Relaxed structures: P4/nmm TmOI(001) on F-43m InP(100)

5 cells of TmOI(001) on 4 of InP(100), with [2-10] along [01-1]; the film is strained by −3.4% and −3.4% in the plane and +3.5% along its normal. The learned potential PET-MAD placed the film on the substrate, for up to three pairs of terminations. DFT then relaxed up to 6 Å on each side of the interface, with the rest of the substrate held and the rest of the film rigid, and the same atoms of each slab alone.

The interface (20 I, 32 In, 20 O, 32 P and 20 Tm atoms), relaxed in r2SCAN+rVV10:
124
Lattice="0 8.3241 0 -8.3241 0 0 0 0 53.76" pbc="T T F"
In -0.001 0.005 6.698
In -4.163 4.167 6.698
P -4.161 1.784 6.903
P 0.001 2.387 6.906
P -8.323 5.946 6.903
P -4.161 6.549 6.906
In -6.242 2.08 8.458
In -2.084 2.08 8.459
In -6.247 6.242 8.459
In -2.08 6.242 8.458
P -6.236 4.16 9.947
P -2.088 4.161 9.947
P -6.25 8.323 9.947
P -2.074 8.322 9.947
In -4.162 0 11.41
In 0 0 11.41
In -4.162 4.162 11.41
In 0 4.162 11.41
P -4.162 2.081 12.882
P 0 2.081 12.882
P -4.162 6.243 12.882
P 0 6.243 12.882
In -6.243 2.081 14.353
In -2.081 2.081 14.353
In -6.243 6.243 14.353
In -2.081 6.243 14.353
P -6.243 0 15.825
P -2.081 0 15.825
P -6.243 4.162 15.825
P -2.081 4.162 15.825
In -4.162 0 17.296
In 0 0 17.296
In -4.162 4.162 17.296
In 0 4.162 17.296
P -4.162 2.081 18.768
P 0 2.081 18.768
P -4.162 6.243 18.768
P 0 6.243 18.768
In -6.243 2.081 20.239
In -2.081 2.081 20.239
In -6.243 6.243 20.239
In -2.081 6.243 20.239
P -6.243 0 21.711
P -2.081 0 21.711
P -6.243 4.162 21.711
P -2.081 4.162 21.711
In -4.162 0 23.182
In 0 0 23.182
In -4.162 4.162 23.182
In 0 4.162 23.182
P -8.321 2.087 24.656
P -4.171 2.075 24.655
P -8.314 6.238 24.652
P -4.17 6.247 24.651
In -2.085 2.085 26.134
In -2.08 6.242 26.121
In -6.246 2.079 26.157
In -6.242 6.237 26.156
P -5.925 4.157 27.722
P -2.377 4.172 27.686
P -6.563 8.319 27.716
P -1.788 8.319 27.678
In -8.316 4.181 28.012
In -4.173 8.301 28.006
I -4.598 6.962 31.342
I -1.272 0.321 31.407
I -6.282 1.978 31.365
I -2.961 3.622 31.399
I -7.962 5.314 31.351
Tm -3.776 1.148 33.294
Tm -0.46 2.8 33.294
Tm -5.441 4.458 33.284
Tm -2.119 6.137 33.289
Tm -7.117 7.815 33.285
O -5.449 0.311 34.392
O -7.945 1.142 34.409
O -2.118 1.974 34.416
O -4.615 2.807 34.408
O -7.111 3.638 34.391
O -1.283 4.474 34.398
O -3.785 5.304 34.394
O -6.28 6.136 34.373
O -0.451 6.968 34.395
O -2.953 7.799 34.399
Tm -1.287 0.305 35.513
Tm -6.28 1.975 35.511
Tm -2.949 3.644 35.513
Tm -7.939 5.305 35.501
Tm -4.621 6.968 35.501
I -3.783 1.142 37.42
I -0.453 2.807 37.42
I -5.447 4.471 37.42
I -2.118 6.136 37.42
I -7.112 7.801 37.42
I -1.286 0.311 40.782
I -6.28 1.975 40.782
I -2.951 3.64 40.782
I -7.945 5.305 40.782
I -4.616 6.97 40.782
Tm -3.783 1.143 42.712
Tm -0.454 2.808 42.712
Tm -5.448 4.473 42.712
Tm -2.119 6.138 42.712
Tm -7.113 7.802 42.712
O -5.449 0.308 43.872
O -7.947 1.14 43.872
O -2.119 1.973 43.872
O -4.617 2.805 43.872
O -7.114 3.638 43.872
O -1.288 4.47 43.872
O -3.784 5.302 43.872
O -6.282 6.135 43.872
O -0.454 6.967 43.872
O -2.953 7.8 43.872
Tm -1.289 0.307 45.037
Tm -6.283 1.972 45.037
Tm -2.954 3.637 45.037
Tm -7.948 5.301 45.037
Tm -4.618 6.966 45.037
I -3.786 1.139 46.985
I -0.456 2.804 46.985
I -5.451 4.469 46.985
I -2.121 6.134 46.985
I -7.115 7.799 46.985

The strained slab of P4/nmm TmOI(001) alone (20 I, 20 O and 20 Tm atoms), relaxed in r2SCAN+rVV10:
60
Lattice="0 8.3241 0 -8.3241 0 0 0 0 28.8" pbc="T T F"
I -1.286 0.307 6.67
I -6.28 1.972 6.67
I -2.951 3.637 6.67
I -7.945 5.302 6.67
I -4.616 6.966 6.67
Tm -3.783 1.14 8.587
Tm -0.453 2.805 8.587
Tm -5.448 4.469 8.587
Tm -2.118 6.134 8.587
Tm -7.113 7.799 8.587
O -5.448 0.307 9.698
O -7.945 1.14 9.698
O -2.118 1.972 9.698
O -4.615 2.805 9.698
O -7.113 3.637 9.698
O -1.286 4.469 9.698
O -3.783 5.302 9.698
O -6.28 6.134 9.698
O -0.453 6.967 9.698
O -2.951 7.799 9.698
Tm -1.286 0.307 10.809
Tm -6.28 1.972 10.809
Tm -2.951 3.637 10.809
Tm -7.945 5.302 10.809
Tm -4.615 6.967 10.809
I -3.783 1.14 12.729
I -0.453 2.805 12.729
I -5.448 4.47 12.729
I -2.118 6.134 12.729
I -7.113 7.799 12.729
I -1.286 0.309 16.091
I -6.281 1.974 16.091
I -2.951 3.639 16.091
I -7.946 5.303 16.091
I -4.616 6.968 16.091
Tm -3.784 1.141 18.021
Tm -0.454 2.806 18.021
Tm -5.449 4.471 18.021
Tm -2.119 6.136 18.021
Tm -7.114 7.801 18.021
O -5.449 0.306 19.181
O -7.947 1.139 19.181
O -2.12 1.971 19.181
O -4.618 2.803 19.181
O -7.114 3.636 19.181
O -1.288 4.468 19.181
O -3.785 5.301 19.181
O -6.283 6.133 19.181
O -0.455 6.965 19.181
O -2.953 7.798 19.181
Tm -1.289 0.305 20.346
Tm -6.284 1.97 20.346
Tm -2.954 3.635 20.346
Tm -7.949 5.3 20.346
Tm -4.619 6.965 20.346
I -3.786 1.138 22.294
I -0.457 2.803 22.294
I -5.451 4.467 22.294
I -2.121 6.132 22.294
I -7.116 7.797 22.294

The interface (20 I, 32 In, 20 O, 32 P and 20 Tm atoms), relaxed in r2SCAN+rVV10:
124
Lattice="0 8.3241 0 -8.3241 0 0 0 0 57.6" pbc="T T F"
P -4.158 2.026 7.212
P -8.32 6.188 7.212
In -5.768 2.087 9.035
In -2.56 2.091 9.045
In -1.606 6.25 9.035
In -6.722 6.253 9.045
P -6.248 0.008 10.446
P -2.081 0.005 10.443
P -6.243 4.167 10.443
P -2.086 4.17 10.446
In -0.003 0.025 11.941
In -0.002 4.137 11.937
In -4.165 4.187 11.941
In -4.164 8.3 11.937
P -4.162 2.081 13.406
P 0 2.081 13.406
P -4.162 6.243 13.406
P 0 6.243 13.406
In -6.243 2.081 14.877
In -2.081 2.081 14.877
In -6.243 6.243 14.877
In -2.081 6.243 14.877
P -6.243 0 16.349
P -2.081 0 16.349
P -6.243 4.162 16.349
P -2.081 4.162 16.349
In -4.162 0 17.82
In 0 0 17.82
In -4.162 4.162 17.82
In 0 4.162 17.82
P -4.162 2.081 19.292
P 0 2.081 19.292
P -4.162 6.243 19.292
P 0 6.243 19.292
In -6.243 2.081 20.763
In -2.081 2.081 20.763
In -6.243 6.243 20.763
In -2.081 6.243 20.763
P -6.243 0 22.235
P -2.081 0 22.235
P -6.243 4.162 22.235
P -2.081 4.162 22.235
In -4.162 0 23.706
In 0 0 23.706
In -4.162 4.162 23.706
In 0 4.162 23.706
P -4.162 2.081 25.178
P 0 2.081 25.178
P -4.162 6.243 25.178
P 0 6.243 25.178
In -6.229 2.083 26.644
In -6.254 6.24 26.635
In -2.101 2.083 26.675
In -2.063 6.241 26.681
P -6.244 4.167 28.102
P -6.247 8.317 28.093
P -2.098 0.004 28.207
P -2.095 4.158 28.216
In -8.289 0.452 29.568
In -8.284 3.692 29.576
In -4.224 4.634 29.604
In -4.227 7.867 29.595
P -7.701 2.066 31.286
P -4.656 6.256 31.362
I -4.323 0.69 34.624
I -5.991 4.024 34.627
I -7.655 7.361 34.623
I -1.009 2.362 34.676
I -2.646 5.683 34.66
Tm -6.822 1.528 36.559
Tm -3.488 3.191 36.566
Tm -0.165 4.855 36.566
Tm -5.155 6.519 36.557
Tm -1.825 8.185 36.564
O -0.159 0.693 37.673
O -2.66 1.524 37.677
O -5.157 2.358 37.669
O -7.652 3.191 37.673
O -1.827 4.024 37.683
O -4.324 4.856 37.671
O -6.819 5.689 37.667
O -0.993 6.522 37.676
O -3.493 7.353 37.67
O -5.988 8.185 37.664
Tm -4.326 0.693 38.781
Tm -0.993 2.357 38.785
Tm -5.988 4.024 38.781
Tm -2.66 5.69 38.784
Tm -7.65 7.353 38.781
I -6.82 1.526 40.694
I -3.491 3.191 40.694
I -0.161 4.856 40.694
I -5.156 6.52 40.694
I -1.826 8.185 40.694
I -4.324 0.695 44.057
I -0.994 2.36 44.057
I -5.989 4.024 44.057
I -2.659 5.689 44.057
I -7.653 7.354 44.057
Tm -6.821 1.527 45.987
Tm -3.491 3.192 45.987
Tm -0.162 4.857 45.987
Tm -5.156 6.522 45.987
Tm -1.827 8.186 45.987
O -0.163 0.692 47.147
O -2.661 1.524 47.147
O -5.157 2.357 47.147
O -7.655 3.189 47.147
O -1.827 4.022 47.147
O -4.325 4.854 47.147
O -6.822 5.686 47.147
O -0.996 6.519 47.147
O -3.492 7.351 47.147
O -5.99 8.184 47.147
Tm -4.327 0.691 48.311
Tm -0.997 2.356 48.311
Tm -5.992 4.021 48.311
Tm -2.662 5.686 48.311
Tm -7.656 7.351 48.311
I -6.823 1.524 50.26
I -3.494 3.188 50.26
I -0.164 4.853 50.26
I -5.159 6.518 50.26
I -1.829 8.183 50.26
